Relaxed crystal structures

CaMg2Pt (Pnma), relaxed in r2SCAN:
{"group": "Pnma", "cell": {"a": 7.891, "b": 7.958, "c": 5.671}, "sites": [["Ca", "4c", 0.0329, 0.25, 0.0971], ["Mg", "8d", 0.1651, 0.0576, 0.6045], ["Pt", "4c", 0.3735, 0.25, 0.8876]]}

Ca12Pt7 (Im-3), relaxed in r2SCAN:
{"group": "Im-3", "cell": {"a": 10.081}, "sites": [["Ca", "24g", 0, 0.1797, 0.3], ["Pt", "12e", 0.1303, 0, 0.5], ["Pt", "2a", 0, 0, 0]]}

Ca12Mg7 (Im-3), relaxed in r2SCAN:
{"group": "Im-3", "cell": {"a": 11.075}, "sites": [["Ca", "24g", 0, 0.1839, 0.277], ["Mg", "12e", 0.1323, 0, 0.5], ["Mg", "2a", 0, 0, 0]]}

Ca6MgCu2 (Immm), relaxed in r2SCAN:
{"group": "Immm", "cell": {"a": 10.225, "b": 11.038, "c": 9.944}, "sites": [["Ca", "8l", 0, 0.1782, 0.3039], ["Ca", "8n", 0.2054, 0.2663, 0], ["Ca", "8m", 0.3147, 0, 0.2085], ["Cu", "4f", 0.3762, 0.5, 0], ["Cu", "4h", 0, 0.3887, 0.5], ["Mg", "2a", 0, 0, 0], ["Mg", "2d", 0.5, 0, 0.5]]}

Ca12Mg2Cu5 (Imm2), relaxed in r2SCAN:
{"group": "Imm2", "cell": {"a": 10.594, "b": 10.536, "c": 10.412}, "sites": [["Ca", "4d", 0, 0.1827, 0.297], ["Ca", "4d", 0, 0.1878, 0.6819], ["Ca", "8e", 0.1898, 0.3026, 0.9903], ["Ca", "4c", 0.3114, 0, 0.1789], ["Ca", "4c", 0.2775, 0, 0.826], ["Cu", "4c", 0.113, 0, 0.4952], ["Cu", "4d", 0, 0.3881, 0.4812], ["Cu", "2b", 0, 0.5, 0.887], ["Mg", "2b", 0, 0.5, 0.137], ["Mg", "2a", 0, 0, 0.0002]]}

Ca6MgNi2 (Immm), relaxed in r2SCAN:
{"group": "Immm", "cell": {"a": 10.142, "b": 10.692, "c": 9.888}, "sites": [["Ca", "8l", 0, 0.1788, 0.308], ["Ca", "8n", 0.2137, 0.2729, 0], ["Ca", "8m", 0.3176, 0, 0.203], ["Ni", "4f", 0.3849, 0.5, 0], ["Ni", "4h", 0, 0.3923, 0.5], ["Mg", "2a", 0, 0, 0], ["Mg", "2d", 0.5, 0, 0.5]]}

Ca6MgPd2 (Immm), no spin, relaxed in r2SCAN:
{"group": "Immm", "cell": {"a": 9.99, "b": 11.184, "c": 9.868}, "sites": [["Ca", "8l", 0, 0.1603, 0.3216], ["Ca", "8n", 0.1998, 0.2563, 0], ["Ca", "8m", 0.3212, 0, 0.2047], ["Pd", "4f", 0.2905, 0.5, 0], ["Pd", "4h", 0, 0.3707, 0.5], ["Mg", "2a", 0, 0, 0], ["Mg", "2d", 0.5, 0, 0.5]]}

Ca6MgAg2 (Immm), relaxed in r2SCAN:
{"group": "Immm", "cell": {"a": 10.257, "b": 11.519, "c": 10.032}, "sites": [["Ca", "8l", 0, 0.1641, 0.3112], ["Ca", "8n", 0.1946, 0.2553, 0], ["Ca", "8m", 0.3167, 0, 0.2085], ["Ag", "4f", 0.3136, 0.5, 0], ["Ag", "4h", 0, 0.3738, 0.5], ["Mg", "2a", 0, 0, 0], ["Mg", "2d", 0.5, 0, 0.5]]}

Ca6MgHg2 (Immm), relaxed in r2SCAN:
{"group": "Immm", "cell": {"a": 10.394, "b": 11.78, "c": 9.995}, "sites": [["Ca", "8l", 0, 0.1579, 0.3116], ["Ca", "8n", 0.1935, 0.2543, 0], ["Ca", "8m", 0.3173, 0, 0.2041], ["Hg", "4f", 0.3055, 0.5, 0], ["Hg", "4h", 0, 0.3646, 0.5], ["Mg", "2a", 0, 0, 0], ["Mg", "2d", 0.5, 0, 0.5]]}

Ca6MgTl2 (Immm), relaxed in r2SCAN:
{"group": "Immm", "cell": {"a": 10.386, "b": 12.04, "c": 10.173}, "sites": [["Ca", "8l", 0, 0.1558, 0.3146], ["Ca", "8n", 0.1945, 0.252, 0], ["Ca", "8m", 0.3127, 0, 0.2034], ["Tl", "4f", 0.3, 0.5, 0], ["Tl", "4h", 0, 0.3664, 0.5], ["Mg", "2a", 0, 0, 0], ["Mg", "2d", 0.5, 0, 0.5]]}

Ca6MgCd2 (Immm), relaxed in r2SCAN:
{"group": "Immm", "cell": {"a": 10.477, "b": 11.448, "c": 10.441}, "sites": [["Ca", "8l", 0, 0.1719, 0.2936], ["Ca", "8n", 0.199, 0.2551, 0], ["Ca", "8m", 0.314, 0, 0.2179], ["Cd", "4f", 0.347, 0.5, 0], ["Cd", "4h", 0, 0.3731, 0.5], ["Mg", "2a", 0, 0, 0], ["Mg", "2d", 0.5, 0, 0.5]]}

Ca6MgHg2 (P-62m), relaxed in r2SCAN:
{"group": "P-62m", "cell": {"a": 8.324, "c": 4.998}, "sites": [["Ca", "3f", 0.2642, 0, 0], ["Ca", "3g", 0.5827, 0, 0.5], ["Mg", "1b", 0, 0, 0.5], ["Hg", "2c", "1/3", "2/3", 0]]}

Ca6MgHg2 (I4/mcm), relaxed in r2SCAN:
{"group": "I4/mcm", "cell": {"a": 7.719, "c": 20.289}, "sites": [["Ca", "8h", 0.1785, 0.6785, 0], ["Ca", "16l", 0.1691, 0.6691, 0.3371], ["Mg", "4a", 0, 0, 0.25], ["Hg", "8f", 0, 0, 0.0893]]}
